Relaxed structures from a DFT study of Na on Zn's site at the intrinsic stacking fault on (111) in ZnSe (F-43m)

They can include metastable forms and reference structures, such as a clean host or a free molecule. Learned potentials proposed many of the starting structures, and made any amorphous part.

A guest at one site (NaSe96Zn95, charge -1), relaxed in r2SCAN:
192
Lattice="12.0207 -6.9402 0 0 13.8803 0 0 0 26.1967" pbc="T T T"
Se 6.008 -3.47 2.435
Se 10.02 -3.472 2.442
Se 0 0 2.44
Se 4.007 0 2.44
Se 8.012 0.001 2.435
Se 2.003 3.47 2.44
Se 6.007 3.468 2.443
Se 10.019 3.47 2.435
Se -0.001 6.938 2.434
Se 4.007 6.938 2.435
Se 8.015 6.941 2.435
Se 2.003 10.414 2.442
Zn 8.011 -4.625 3.255
Zn 2.003 -1.153 3.268
Zn 6.011 -1.157 3.261
Zn 10.014 -1.156 3.255
Zn 0.004 2.311 3.268
Zn 4.003 2.311 3.268
Zn 8.016 2.315 3.255
Zn 2.003 5.784 3.261
Zn 6.013 5.784 3.255
Zn 10.017 5.783 3.261
Zn 0.001 9.25 3.255
Zn 4.006 9.25 3.255
Se 8.008 -4.621 5.7
Se 2.003 -1.151 5.713
Se 6.008 -1.155 5.706
Se 10.009 -1.154 5.7
Se 0.005 2.31 5.713
Se 4.002 2.31 5.713
Se 8.02 2.319 5.7
Se 2.003 5.781 5.706
Se 6.019 5.786 5.7
Se 10.02 5.785 5.706
Se 0.002 9.245 5.7
Se 4.005 9.245 5.7
Zn 10.011 -5.776 6.522
Zn 8.01 -2.311 6.537
Zn 12.011 -2.312 6.522
Zn 6.017 1.164 6.522
Zn 10.017 1.157 6.53
Zn 4.017 4.629 6.522
Zn 8.018 4.629 6.537
Zn 2.004 8.092 6.537
Zn 6.01 8.097 6.53
Zn 0.003 11.557 6.522
Zn 4.004 11.557 6.522
Zn 2.003 1.157 6.579
Se 10 -5.772 8.958
Se 8.011 -2.312 8.982
Se 12.002 -2.304 8.958
Se 2.003 1.157 9.016
Se 6.028 1.168 8.958
Se 10.017 1.157 8.972
Se 4.025 4.636 8.958
Se 8.017 4.629 8.982
Se 2.004 8.093 8.982
Se 6.01 8.097 8.972
Se 0.001 11.546 8.958
Se 4.006 11.546 8.958
Zn 10.017 -3.47 9.818
Zn 4.045 -0.022 9.797
Zn 8.015 0.004 9.809
Zn 12.017 -0.001 9.809
Zn 2.004 3.513 9.797
Zn 6.011 3.471 9.818
Zn 10.02 3.468 9.809
Zn 4.011 6.939 9.809
Zn 8.013 6.944 9.809
Zn 11.983 6.918 9.797
Zn 2.004 10.409 9.818
Zn 6.008 10.408 9.81
Se 4.186 -0.103 12.19
Se 2.004 3.678 12.189
Se 11.842 6.836 12.189
Se 10.033 -3.479 12.272
Se 8.06 -0.015 12.262
Se 12.011 0.048 12.261
Se 9.981 3.438 12.262
Se 5.995 3.461 12.272
Se 7.968 6.925 12.262
Se 4.017 6.988 12.262
Se 2.004 10.428 12.271
Se 6.047 10.378 12.262
Zn 4.052 -2.326 13.071
Zn 8.031 -2.323 13.079
Zn 6.044 1.125 13.072
Na 2.003 1.158 13.077
Zn 10.018 1.157 13.101
Zn 7.997 4.617 13.079
Zn 11.976 4.614 13.071
Zn 0.011 4.672 13.071
Zn 3.996 4.672 13.071
Zn 2.004 8.116 13.079
Zn 6.01 8.097 13.101
Zn 9.984 8.064 13.071
Se 4.012 -2.308 15.547
Se 8.017 -2.315 15.547
Se 6.008 1.149 15.548
Se 0.008 4.628 15.547
Se 3.999 4.628 15.547
Se 8.011 4.625 15.547
Se 12.016 4.633 15.547
Se 2.004 8.1 15.547
Se 10.02 8.089 15.547
Se 10.017 1.157 15.562
Se 6.011 8.097 15.562
Se 2.004 1.157 15.757
Zn 10.026 -3.475 16.349
Zn 6.002 3.465 16.349
Zn 2.004 10.42 16.349
Zn 6.006 -3.464 16.361
Zn 0.006 0.003 16.411
Zn 4.002 0.003 16.411
Zn 8.007 0 16.361
Zn 2.004 3.464 16.411
Zn 10.022 3.476 16.361
Zn 0.003 6.934 16.361
Zn 4.004 6.933 16.361
Zn 8.022 6.941 16.361
Se 6.018 -3.471 18.826
Se 10.023 -3.473 18.817
Se 8.018 -0.006 18.826
Se 6.005 3.467 18.817
Se 10.01 3.469 18.826
Se 0.003 6.947 18.826
Se 4.004 6.947 18.826
Se 8.009 6.934 18.826
Se 2.004 10.417 18.817
Se 4.031 -0.014 18.875
Se 2.003 3.498 18.875
Se 11.996 6.926 18.875
Zn 8.021 -4.631 19.63
Zn 2.004 -1.152 19.643
Zn 10.025 -1.161 19.63
Zn 0.004 2.311 19.643
Zn 4.003 2.311 19.643
Zn 8.007 2.309 19.63
Zn 6.003 5.779 19.63
Zn 0 9.262 19.63
Zn 4.007 9.262 19.63
Zn 6.028 -1.167 19.663
Zn 2.004 5.804 19.662
Zn 10 5.773 19.663
Se 8.017 -4.629 22.093
Se 12.019 -4.626 22.106
Se 6.021 -1.163 22.117
Se 10.021 -1.158 22.093
Se 4.008 2.314 22.106
Se 8.011 2.311 22.093
Se 2.003 5.795 22.117
Se 6.007 5.782 22.093
Se 10.007 5.777 22.117
Se -0.001 9.257 22.093
Se 4.008 9.257 22.093
Se 2.003 12.722 22.106
Zn 10.017 -5.785 22.914
Zn 4.008 -2.313 22.914
Zn 8.025 -2.32 22.917
Zn 2.004 1.157 22.914
Zn 6.011 1.156 22.915
Zn 10.017 1.157 22.904
Zn 0.001 4.627 22.914
Zn 4.006 4.627 22.914
Zn 8.003 4.62 22.917
Zn 2.004 8.109 22.917
Zn 6.01 8.097 22.904
Zn -0.001 11.567 22.914
Se 10.017 -5.784 25.369
Se 4.007 -2.313 25.369
Se 8.019 -2.317 25.371
Se 2.003 1.157 25.37
Se 6.01 1.156 25.37
Se 10.017 1.157 25.361
Se 0 4.627 25.369
Se 4.007 4.627 25.37
Se 8.008 4.624 25.371
Se 2.003 8.103 25.371
Se 6.01 8.097 25.361
Se 0 11.567 25.369
Zn 6.011 -3.471 26.181
Zn 10.021 -3.472 26.19
Zn 0 0 26.187
Zn 4.007 0 26.187
Zn 8.015 -0.001 26.181
Zn 2.003 3.47 26.187
Zn 6.007 3.468 26.19
Zn 10.016 3.469 26.181
Zn 0 6.941 26.181
Zn 4.007 6.941 26.181
Zn 8.013 6.94 26.181
Zn 2.003 10.415 26.19

A guest at one site (NaSe96Zn95, charge -1), relaxed in r2SCAN:
192
Lattice="12.0207 -6.9402 0 0 13.8803 0 0 0 26.1967" pbc="T T T"
Se 5.994 -3.46 2.425
Se 10.017 -3.474 2.431
Se 0 0 2.437
Se 4.005 0.002 2.431
Se 8.014 0 2.444
Se 2.004 3.467 2.431
Se 6.028 3.48 2.425
Se 10.021 3.471 2.431
Se 0 6.92 2.425
Se 4.007 6.94 2.444
Se 8.017 6.942 2.431
Se 2.001 10.411 2.431
Zn 7.997 -4.617 3.234
Zn 4.025 2.323 3.234
Zn 0 9.233 3.234
Zn 2.003 -1.156 3.27
Zn 6.004 -1.151 3.266
Zn 10.016 -1.165 3.267
Zn 0 2.312 3.27
Zn 8.022 2.316 3.266
Zn 2.005 5.775 3.266
Zn 6.017 5.789 3.266
Zn 10.019 5.784 3.27
Zn 3.999 9.256 3.267
Se 7.98 -4.607 5.665
Se 1.995 -1.152 5.707
Se 10.017 -1.173 5.711
Se 5.998 -1.148 5.711
Se 0 2.303 5.707
Se 4.042 2.333 5.665
Se 8.028 2.32 5.711
Se 2.005 5.768 5.711
Se 6.024 5.792 5.711
Se 10.027 5.789 5.708
Se 0 9.214 5.665
Se 3.993 9.26 5.711
Zn 9.976 -5.759 6.518
Zn 3.99 -2.303 6.546
Zn 7.999 -2.312 6.53
Zn 10.024 1.143 6.53
Zn 2.046 1.181 6.518
Zn 6.019 1.169 6.53
Zn 0.001 4.606 6.546
Zn 4.022 4.628 6.53
Zn 8.032 4.637 6.546
Zn 1.997 8.083 6.53
Zn 6.003 8.109 6.53
Zn 0.001 11.518 6.518
Se 9.856 -5.69 8.909
Se 2.166 1.25 8.908
Se 0 11.38 8.908
Se 3.99 -2.304 8.995
Se 7.977 -2.286 8.978
Se 10.012 1.11 8.978
Se 6.054 1.175 8.978
Se 0 4.607 8.995
Se 8.031 4.637 8.995
Se 4.045 4.654 8.978
Se 2.009 8.05 8.978
Se 5.968 8.116 8.978
Zn 5.991 -3.459 9.8
Zn 9.972 -3.463 9.784
Na 0.001 0 9.832
Zn 4.036 0.036 9.784
Zn 8.014 0 9.808
Zn 10.034 3.427 9.784
Zn 2.049 3.477 9.784
Zn 6.031 3.481 9.8
Zn 0 6.917 9.8
Zn 4.007 6.94 9.808
Zn 7.985 6.976 9.784
Zn 1.987 10.367 9.784
Se 6.008 -3.469 12.268
Se 10.013 -3.476 12.263
Se 4.004 0.007 12.263
Se 8.014 0 12.272
Se 2.008 3.464 12.263
Se 6.013 3.471 12.268
Se 10.025 3.469 12.263
Se 0 6.937 12.268
Se 4.007 6.94 12.272
Se 8.017 6.947 12.263
Se 1.996 10.409 12.263
Se 0 0 12.496
Zn 10.018 -5.784 13.138
Zn 3.998 -2.308 13.075
Zn 8.021 -2.317 13.081
Zn 2.003 1.156 13.138
Zn 6.004 1.153 13.081
Zn 10.018 1.164 13.081
Zn 0 4.616 13.075
Zn 4 4.623 13.081
Zn 8.023 4.632 13.075
Zn 2.004 8.104 13.081
Zn 6.017 8.093 13.081
Zn 0 11.567 13.138
Se 9.995 -5.771 15.606
Se 4.004 -2.311 15.55
Se 8.011 -2.312 15.551
Se 2.026 1.169 15.605
Se 6.014 1.158 15.551
Se 10.017 1.153 15.551
Se 0 4.622 15.55
Se 4.01 4.629 15.551
Se 8.018 4.629 15.55
Se 2.004 8.093 15.551
Se 6.008 8.098 15.551
Se 0 11.541 15.605
Zn 0 0 16.349
Zn 6.007 -3.468 16.36
Zn 10.014 -3.458 16.383
Zn 4.02 -0.003 16.383
Zn 8.014 0 16.362
Zn 2.008 3.482 16.383
Zn 6.015 3.472 16.36
Zn 10.009 3.46 16.383
Zn 0 6.936 16.36
Zn 4.007 6.94 16.362
Zn 8.001 6.937 16.383
Zn 2.012 10.401 16.383
Se 6.013 -3.471 18.822
Se 10.018 -3.463 18.839
Se 0 0 18.823
Se 4.014 -0.004 18.839
Se 8.014 0 18.823
Se 2.003 3.478 18.839
Se 6.009 3.469 18.822
Se 10.011 3.466 18.839
Se 0 6.942 18.822
Se 4.007 6.94 18.823
Se 8.008 6.936 18.839
Se 2.011 10.407 18.839
Zn 8.014 -4.627 19.641
Zn 2 -1.155 19.639
Zn 6.017 -1.161 19.644
Zn 10.018 -1.15 19.644
Zn 0 2.309 19.639
Zn 4.007 2.313 19.641
Zn 8.007 2.31 19.644
Zn 2.003 5.791 19.644
Zn 6.005 5.779 19.644
Zn 10.021 5.785 19.639
Zn 0 9.254 19.641
Zn 4.014 9.25 19.644
Se 8.014 -4.627 22.097
Se 2.003 -1.156 22.094
Se 6.014 -1.158 22.098
Se 10.017 -1.154 22.098
Se 0 2.312 22.094
Se 4.008 2.313 22.097
Se 8.012 2.311 22.098
Se 2.004 5.786 22.098
Se 6.008 5.782 22.098
Se 10.019 5.784 22.094
Se 0 9.253 22.097
Se 4.01 9.252 22.098
Zn 10.018 -5.784 22.913
Zn 4.006 -2.313 22.907
Zn 8.016 -2.314 22.916
Zn 2.003 1.156 22.913
Zn 6.009 1.155 22.916
Zn 10.017 1.158 22.916
Zn 0 4.625 22.907
Zn 4.005 4.626 22.916
Zn 8.015 4.627 22.907
Zn 2.005 8.099 22.916
Zn 6.012 8.095 22.916
Zn 0 11.567 22.913
Se 10.018 -5.784 25.363
Se 4.003 -2.311 25.356
Se 8.014 -2.313 25.366
Se 2.003 1.156 25.363
Se 6.012 1.156 25.366
Se 10.017 1.156 25.366
Se 0 4.622 25.356
Se 4.008 4.628 25.366
Se 8.018 4.629 25.356
Se 2.004 8.096 25.366
Se 6.01 8.097 25.366
Se 0 11.567 25.363
Zn 6.004 -3.466 26.178
Zn 10.019 -3.471 26.184
Zn 0 0 26.189
Zn 4.006 -0.001 26.184
Zn 8.014 0 26.193
Zn 2.003 3.469 26.184
Zn 6.017 3.474 26.178
Zn 10.018 3.471 26.184
Zn 0 6.932 26.178
Zn 4.007 6.94 26.193
Zn 8.015 6.939 26.184
Zn 2.004 10.411 26.184

A guest at one site (NaSe96Zn95, charge -1), relaxed in r2SCAN:
192
Lattice="12.0207 -6.9402 0 0 13.8803 0 0 0 26.1967" pbc="T T T"
Se 6.016 -3.474 2.446
Se 10.018 -3.47 2.445
Se 0 0 2.445
Se 4.007 -0.001 2.445
Se 8.014 0 2.434
Se 2.003 3.47 2.445
Se 6.005 3.467 2.446
Se 10.017 3.47 2.445
Se 0 6.946 2.446
Se 4.007 6.94 2.434
Se 8.014 6.939 2.445
Se 2.004 10.41 2.445
Zn 8.018 -4.629 3.266
Zn 2.003 -1.157 3.263
Zn 6.013 -1.157 3.255
Zn 10.017 -1.155 3.255
Zn 0 2.312 3.263
Zn 4.003 2.311 3.266
Zn 8.013 2.312 3.255
Zn 2.005 5.785 3.255
Zn 6.009 5.783 3.255
Zn 10.018 5.784 3.263
Zn 0 9.258 3.266
Zn 4.008 9.252 3.255
Se 8.018 -4.629 5.716
Se 2.003 -1.156 5.714
Se 6.012 -1.155 5.705
Se 10.016 -1.157 5.705
Se 0 2.312 5.714
Se 4.004 2.311 5.716
Se 8.015 2.312 5.705
Se 2.006 5.783 5.705
Se 6.01 5.785 5.705
Se 10.019 5.784 5.714
Se 0 9.257 5.716
Se 4.007 9.252 5.705
Zn 10.021 -5.786 6.544
Zn 4.009 -2.315 6.524
Zn 8.012 -2.313 6.529
Zn 2.001 1.155 6.544
Zn 6.012 1.158 6.529
Zn 10.018 1.155 6.529
Zn 0 4.629 6.524
Zn 4.009 4.627 6.529
Zn 8.012 4.625 6.524
Zn 2.003 8.095 6.529
Zn 6.01 8.098 6.529
Zn 0 11.571 6.544
Se 10.021 -5.786 8.989
Se 4.012 -2.316 8.967
Se 8.01 -2.312 8.973
Se 2.001 1.154 8.989
Se 6.015 1.159 8.973
Se 10.018 1.152 8.973
Se 0.001 4.632 8.967
Se 4.012 4.628 8.973
Se 8.01 4.624 8.967
Se 2.003 8.092 8.973
Se 6.007 8.099 8.973
Se 0.001 11.571 8.989
Zn 6.011 -3.47 9.813
Zn 10.018 -3.462 9.798
Zn 4.015 -0.004 9.798
Zn 8.014 0 9.808
Zn 2.004 3.478 9.798
Zn 6.011 3.47 9.813
Zn 10.011 3.466 9.798
Zn 0.001 6.94 9.813
Zn 4.008 6.94 9.808
Zn 8.008 6.936 9.798
Zn 2.011 10.406 9.798
Zn 0.001 0 9.856
Se 10.019 -3.449 12.239
Se 4.026 -0.012 12.239
Se 2.003 3.491 12.239
Se 9.999 3.46 12.239
Se 7.997 6.928 12.239
Se 2.023 10.401 12.239
Se 6.016 -3.473 12.263
Se 0.001 0 12.299
Se 8.015 0 12.255
Se 6.006 3.467 12.263
Se 0.001 6.946 12.263
Se 4.008 6.94 12.255
Zn 9.98 -5.762 13.081
Zn 4.01 -2.315 13.099
Zn 8.018 -2.311 13.095
Zn 2.042 1.179 13.081
Zn 6.012 1.152 13.095
Zn 10.014 1.158 13.095
Zn 0.001 4.629 13.099
Zn 4.004 4.629 13.095
Zn 8.012 4.625 13.099
Zn 2.008 8.098 13.095
Zn 6.011 8.092 13.095
Zn 0.001 11.523 13.081
Se 9.837 -5.679 15.473
Se 7.981 -2.282 15.547
Se 10.008 1.111 15.547
Se 6.056 1.17 15.547
Se 2.186 1.262 15.473
Se 4.042 4.659 15.547
Se 2.014 8.052 15.547
Se 5.967 8.11 15.547
Se 0 11.358 15.473
Se 3.995 -2.306 15.551
Se 0.001 4.612 15.551
Se 8.027 4.634 15.551
Na 0.002 0.001 16.345
Zn 4.04 0.027 16.35
Zn 5.996 -3.461 16.358
Zn 9.979 -3.456 16.35
Zn 8.015 0 16.38
Zn 10.025 3.428 16.35
Zn 2.044 3.485 16.35
Zn 6.026 3.479 16.358
Zn 0.001 6.923 16.358
Zn 4.007 6.94 16.38
Zn 7.982 6.967 16.35
Zn 1.997 10.369 16.35
Se 6.013 -3.472 18.82
Se 10.026 -3.469 18.821
Se 4.004 -0.008 18.821
Se 8.014 0 18.836
Se 1.995 3.471 18.821
Se 6.008 3.468 18.82
Se 10.012 3.476 18.821
Se 0 6.943 18.82
Se 4.007 6.94 18.836
Se 8.017 6.932 18.821
Se 2.009 10.417 18.821
Se 0 0 19.024
Zn 8.024 -4.633 19.621
Zn 6.003 -1.157 19.633
Zn 10.021 -1.163 19.633
Zn 3.997 2.307 19.621
Zn 8.018 2.319 19.633
Zn 2 5.777 19.633
Zn 6.018 5.784 19.633
Zn 0 9.265 19.621
Zn 4.003 9.26 19.632
Zn 1.996 -1.152 19.684
Zn 0 2.304 19.684
Zn 10.025 5.788 19.684
Se 8.019 -4.63 22.09
Se 2.028 -1.171 22.147
Se 6.015 -1.163 22.098
Se 10.02 -1.15 22.098
Se 0 2.341 22.147
Se 4.002 2.31 22.09
Se 8.007 2.312 22.098
Se 2.001 5.79 22.098
Se 6.006 5.777 22.098
Se 9.994 5.769 22.147
Se 0 9.259 22.09
Se 4.014 9.253 22.098
Zn 10.021 -5.785 22.915
Zn 4.025 -2.324 22.935
Zn 8.021 -2.317 22.902
Zn 2 1.155 22.915
Zn 6.004 1.152 22.902
Zn 10.017 1.164 22.902
Zn 0 4.647 22.935
Zn 4 4.623 22.902
Zn 7.997 4.617 22.935
Zn 2.004 8.105 22.902
Zn 6.017 8.093 22.902
Zn 0 11.571 22.915
Se 10.016 -5.783 25.378
Se 4.017 -2.32 25.389
Se 8.018 -2.315 25.365
Se 2.005 1.157 25.378
Se 6.007 1.154 25.365
Se 10.017 1.16 25.365
Se 0 4.639 25.389
Se 4.003 4.625 25.365
Se 8.004 4.621 25.389
Se 2.004 8.101 25.365
Se 6.014 8.094 25.365
Se 0 11.565 25.378
Zn 6.022 -3.477 26.189
Zn 10.018 -3.47 26.187
Zn 0 0 26.186
Zn 4.007 -0.001 26.187
Zn 8.014 0 26.174
Zn 2.003 3.47 26.187
Zn 6 3.463 26.189
Zn 10.017 3.47 26.187
Zn 4.007 6.94 26.174
Zn 8.014 6.939 26.187
Zn 0 6.953 26.189
Zn 2.005 10.41 26.187

A guest at one site (NaSe96Zn95, charge -1), relaxed in r2SCAN:
192
Lattice="12.0207 -6.9402 0 0 13.8803 0 0 0 26.1967" pbc="T T T"
Zn 0.001 0 0.037
Zn 4.007 0.001 0.037
Zn 2.004 3.469 0.037
Se 6.018 -3.471 2.443
Se 10.023 -3.473 2.437
Se 8.019 -0.006 2.443
Se 6.006 3.467 2.437
Se 10.011 3.469 2.443
Se 0.003 6.947 2.443
Se 4.005 6.947 2.443
Se 8.01 6.935 2.443
Se 2.004 10.416 2.437
Se 4.034 -0.016 2.499
Se 2.004 3.501 2.499
Se 11.994 6.925 2.499
Zn 8.021 -4.631 3.248
Zn 10.025 -1.16 3.248
Zn 8.008 2.309 3.248
Zn 6.004 5.78 3.248
Zn 0 9.261 3.248
Zn 4.008 9.261 3.248
Zn 2.004 -1.153 3.263
Zn 6.032 -1.169 3.283
Zn 0.004 2.312 3.262
Zn 4.004 2.311 3.263
Zn 2.004 5.807 3.283
Zn 9.997 5.772 3.283
Se 8.017 -4.629 5.711
Se 12.019 -4.626 5.725
Se 6.022 -1.163 5.737
Se 10.021 -1.158 5.711
Se 4.009 2.315 5.725
Se 8.011 2.311 5.711
Se 2.004 5.796 5.737
Se 6.007 5.782 5.711
Se 10.007 5.777 5.737
Se 0 9.257 5.711
Se 4.008 9.257 5.711
Se 2.004 12.721 5.725
Zn 10.017 -5.784 6.533
Zn 4.009 -2.313 6.533
Zn 8.026 -2.32 6.536
Zn 2.004 1.157 6.532
Zn 6.012 1.156 6.533
Zn 10.018 1.157 6.521
Zn 0.001 4.628 6.533
Zn 4.007 4.628 6.533
Zn 8.003 4.62 6.536
Zn 2.004 8.11 6.536
Zn 6.011 8.097 6.521
Zn -0.001 11.567 6.533
Se 10.017 -5.783 8.988
Se 4.008 -2.314 8.988
Se 8.018 -2.316 8.989
Se 2.004 1.157 8.987
Se 6.011 1.157 8.988
Se 10.018 1.157 8.977
Se 0 4.627 8.988
Se 4.008 4.627 8.988
Se 8.01 4.624 8.989
Se 2.004 8.102 8.989
Se 6.011 8.097 8.977
Se 0 11.566 8.988
Zn 10.02 -3.471 9.813
Zn 0 0 9.808
Zn 4.007 0 9.808
Zn 8.016 0.001 9.805
Zn 2.004 3.47 9.808
Zn 6.008 3.469 9.813
Zn 10.017 3.468 9.805
Zn -0.001 6.942 9.805
Zn 4.009 6.942 9.805
Zn 8.012 6.941 9.805
Zn 2.004 10.413 9.813
Zn 6.011 10.408 9.805
Se 10.016 -3.469 12.267
Se 0.001 0 12.263
Se 4.007 0 12.263
Se 8.016 0.003 12.26
Se 12.018 0 12.26
Se 2.004 3.469 12.263
Se 6.012 3.471 12.267
Se 10.02 3.467 12.26
Se 4.011 6.94 12.26
Se 8.013 6.943 12.26
Se 2.004 10.409 12.267
Se 6.009 10.407 12.26
Zn 10.017 -5.785 13.092
Zn 4.009 -2.313 13.092
Zn 8.008 -2.31 13.085
Zn 2.004 1.157 13.097
Zn 6.011 1.155 13.092
Zn 10.018 1.157 13.098
Zn 0.002 4.628 13.092
Zn 4.006 4.628 13.092
Zn 8.02 4.63 13.085
Zn 2.004 8.09 13.085
Zn 6.011 8.097 13.098
Zn -0.001 11.567 13.092
Se 10.02 -5.781 15.54
Se 4.004 -2.313 15.54
Se 7.997 -2.303 15.533
Se 2.004 1.157 15.545
Se 6.009 1.159 15.54
Se 0 4.624 15.54
Se 4.008 4.624 15.54
Se 8.031 4.637 15.533
Se 2.004 8.077 15.533
Se 0.003 11.568 15.54
Se 10.018 1.157 15.55
Se 6.011 8.097 15.55
Zn 10 -3.46 16.345
Zn 6.028 3.48 16.345
Zn 2.004 10.39 16.345
Zn 0.001 0 16.381
Zn 4.007 0 16.38
Zn 8.008 0.005 16.376
Zn 12.019 -0.008 16.376
Zn 2.004 3.469 16.381
Zn 10.025 3.473 16.376
Zn 4.009 6.932 16.376
Zn 8.02 6.946 16.376
Zn 6.003 10.413 16.376
Se 9.983 -3.45 18.775
Se 0.01 0.005 18.817
Se 3.998 0.005 18.817
Se 8.002 0.009 18.82
Se 12.019 -0.015 18.82
Se 2.004 3.46 18.817
Se 6.045 3.49 18.776
Se 10.031 3.476 18.82
Se 4.009 6.926 18.82
Se 8.026 6.949 18.82
Se 2.004 10.371 18.775
Se 5.997 10.416 18.82
Zn 8.006 -4.615 19.641
Zn 11.979 -4.603 19.627
Zn 10.004 -1.156 19.641
Zn 4.049 2.337 19.628
Zn 8.022 2.325 19.641
Zn 6.025 5.784 19.641
Zn 0.006 9.241 19.641
Zn 4.001 9.241 19.641
Zn 2.004 12.675 19.628
Zn 5.994 -1.147 19.652
Zn 2.004 5.764 19.652
Zn 10.034 5.793 19.652
Se 11.86 -4.534 22.019
Se 4.168 2.406 22.019
Se 2.004 12.538 22.019
Se 5.996 -1.149 22.1
Se 9.983 -1.129 22.089
Se 8.055 2.33 22.089
Se 12.015 2.269 22.089
Se 2.004 5.767 22.1
Se 6.046 5.811 22.089
Se 10.032 5.792 22.1
Se 4.013 9.21 22.089
Se 7.973 9.27 22.089
Zn 9.99 -5.752 22.888
Zn 7.996 -2.303 22.903
Zn 11.981 -2.305 22.888
Na 2.004 1.157 22.941
Zn 6.038 1.187 22.888
Zn 10.018 1.157 22.915
Zn 4.048 4.635 22.888
Zn 8.032 4.637 22.903
Zn 2.004 8.076 22.903
Zn 6.011 8.097 22.915
Zn 0.013 11.528 22.888
Zn 3.994 11.528 22.888
Se 4.012 -2.307 25.362
Se 8.017 -2.315 25.365
Se 6.007 1.15 25.362
Se 10.018 1.157 25.374
Se 0.008 4.627 25.362
Se 4 4.627 25.362
Se 8.012 4.625 25.365
Se 12.017 4.633 25.362
Se 2.004 8.1 25.366
Se 6.011 8.097 25.374
Se 10.021 8.09 25.362
Se 2.004 1.157 25.604
Zn 6.006 -3.464 26.174
Zn 10.028 -3.476 26.165
Zn 8.007 0.002 26.174
Zn 6 3.464 26.165
Zn 10.023 3.476 26.174
Zn 0.003 6.933 26.174
Zn 4.005 6.933 26.174
Zn 8.022 6.942 26.174
Zn 2.004 10.423 26.165
